Relaxed structures: Fm-3m TiN(100) on Fm-3m NbN(100)

5 cells of TiN(100) on 5 of NbN(100), with [03-1] along [01-3]; the film is strained by +4.1% and +4.1% in the plane and −1.4% along its normal. The learned potential PET-MAD placed the film on the substrate, for up to three pairs of terminations. DFT then relaxed up to 6 Å on each side of the interface, with the rest of the substrate held and the rest of the film rigid, and the same atoms of each slab alone.

The interface (60 N, 30 Nb and 30 Ti atoms), relaxed in r2SCAN+rVV10:
120
Lattice="3.1143 6.2286 0 -6.2286 3.1143 0 0 0 38.4" pbc="T T F"
N -6.221 3.116 7.177
N -3.106 3.116 7.177
N 0.008 3.116 7.177
N -3.106 6.23 7.177
N 0.008 6.23 7.177
Nb -1.551 1.558 7.452
Nb -4.666 4.672 7.452
Nb -1.551 4.672 7.452
Nb 1.563 4.672 7.452
Nb -1.551 7.786 7.452
Nb 0.001 0.001 9.374
Nb -3.113 3.116 9.374
Nb 0.001 3.116 9.374
Nb -3.114 6.23 9.374
Nb 0.001 6.23 9.374
N -1.556 1.559 9.562
N -4.67 4.673 9.562
N -1.556 4.673 9.562
N 1.558 4.673 9.562
N -1.556 7.788 9.562
N 0 0 11.728
Nb -1.557 1.557 11.728
N -3.114 3.114 11.728
N 0 3.114 11.728
Nb -4.671 4.671 11.728
Nb -1.557 4.671 11.728
Nb 1.557 4.671 11.728
N -3.114 6.229 11.728
N 0 6.229 11.728
Nb -1.557 7.786 11.728
Nb -0.02 3.314 13.846
Nb 0.031 6.015 13.848
N -1.545 1.535 13.899
Nb -6.03 3.116 13.855
Nb -3.332 3.082 13.901
N 1.741 4.675 13.895
Nb -3.086 6.135 13.869
N -1.687 4.582 13.992
N -4.74 4.803 13.996
N -1.522 7.606 13.987
N 0.097 6.259 16.046
N -3.091 3.093 16.053
N -0.048 3.169 16.072
N -3.246 6.194 16.108
N -3.121 9.172 16.055
Nb -1.399 1.527 16.196
Nb -4.795 4.623 16.249
Nb 1.462 4.626 16.158
Nb -1.553 7.624 16.246
Nb -1.558 4.793 16.262
Nb -3.178 3.033 18.112
N 1.544 4.657 18.142
Nb -6.122 3.176 18.202
Nb -0.073 6.307 18.23
Nb -0.124 2.998 18.268
Nb -3.01 6.048 18.274
N -1.605 1.442 18.448
N -1.484 4.57 18.455
N -4.631 4.725 18.502
N -1.68 7.773 18.537
N -0.755 2.832 20.777
N -5.188 3.436 20.842
N -2.695 5.344 20.805
N -0.167 7.14 20.811
Ti -1.197 0.677 20.9
N 1.686 4.713 20.914
Ti -0.53 4.937 20.909
Ti -4.814 5.535 20.884
Ti -2.291 7.562 20.861
Ti -2.95 3.145 21.012
N -1.118 0.643 22.903
Ti -0.76 2.825 22.929
N -2.981 3.131 22.932
Ti -5.191 3.419 22.925
Ti 1.704 4.691 22.902
N -0.494 4.995 22.903
Ti -2.69 5.366 22.924
N -4.847 5.615 22.897
Ti -0.186 7.143 22.926
N -2.353 7.498 22.895
Ti -1.122 0.651 24.991
N -0.8 2.821 25.009
Ti -2.978 3.132 24.987
N -5.164 3.442 25.013
N 1.689 4.687 25.015
Ti -0.502 4.991 24.988
N -2.673 5.313 25.009
Ti -4.847 5.617 24.989
N -0.177 7.176 25.011
Ti -2.348 7.49 24.989
N -1.112 0.639 27.066
Ti -0.804 2.82 27.086
N -2.98 3.131 27.066
Ti -5.164 3.442 27.086
Ti 1.687 4.688 27.086
N -0.489 5 27.066
Ti -2.673 5.311 27.086
N -4.849 5.622 27.066
Ti -0.181 7.179 27.086
N -2.358 7.491 27.066
Ti -1.113 0.638 29.145
Ti -2.982 3.129 29.145
Ti -0.491 4.998 29.145
Ti -4.851 5.62 29.145
Ti -2.359 7.489 29.145
N -0.801 2.818 29.165
N -5.161 3.441 29.165
N 1.69 4.686 29.165
N -2.67 5.309 29.165
N -0.179 7.178 29.165
Ti -0.8 2.817 31.108
Ti -5.16 3.439 31.108
Ti 1.691 4.685 31.108
Ti -2.669 5.308 31.108
Ti -0.178 7.177 31.108
N -1.111 0.639 31.255
N -2.979 3.131 31.255
N -0.488 4.999 31.255
N -4.848 5.622 31.255
N -2.356 7.491 31.255

The strained slab of Fm-3m TiN(100) alone (30 N and 30 Ti atoms), relaxed in r2SCAN+rVV10:
60
Lattice="3.1143 6.2286 0 -6.2286 3.1143 0 0 0 24" pbc="T T F"
N -0.738 2.81 6.777
N -5.098 3.433 6.777
N 1.754 4.678 6.777
N -2.606 5.301 6.777
N -0.115 7.17 6.777
Ti -1.049 0.629 6.922
Ti -2.918 3.12 6.922
Ti -0.427 4.989 6.922
Ti -4.787 5.612 6.922
Ti -2.295 7.48 6.922
N -1.049 0.63 8.865
Ti -0.738 2.81 8.903
N -2.918 3.121 8.865
Ti -5.098 3.433 8.903
Ti 1.753 4.679 8.903
N -0.427 4.99 8.865
Ti -2.607 5.301 8.903
N -4.787 5.612 8.865
Ti -0.115 7.17 8.903
N -2.295 7.481 8.865
Ti -1.05 0.63 10.949
Ti -2.918 3.122 10.949
Ti -0.427 4.99 10.949
Ti -4.787 5.613 10.949
Ti -2.295 7.482 10.949
N -0.738 2.81 10.982
N -5.098 3.433 10.982
N 1.753 4.679 10.982
N -2.607 5.302 10.982
N -0.115 7.17 10.982
N -1.047 0.631 13.029
Ti -0.74 2.811 13.049
N -2.916 3.122 13.029
Ti -5.1 3.434 13.049
Ti 1.752 4.679 13.049
N -0.424 4.991 13.029
Ti -2.608 5.302 13.049
N -4.784 5.614 13.029
Ti -0.117 7.171 13.049
N -2.293 7.482 13.029
Ti -1.049 0.629 15.108
N -0.737 2.809 15.128
Ti -2.917 3.12 15.108
N -5.097 3.432 15.128
N 1.755 4.678 15.128
Ti -0.426 4.989 15.108
N -2.605 5.301 15.128
Ti -4.786 5.612 15.108
N -0.114 7.169 15.128
Ti -2.295 7.48 15.108
Ti -0.736 2.808 17.071
Ti -5.096 3.431 17.071
Ti 1.756 4.676 17.071
Ti -2.604 5.299 17.071
Ti -0.113 7.168 17.071
N -1.046 0.631 17.218
N -2.915 3.122 17.218
N -0.423 4.991 17.218
N -4.783 5.614 17.218
N -2.292 7.482 17.218
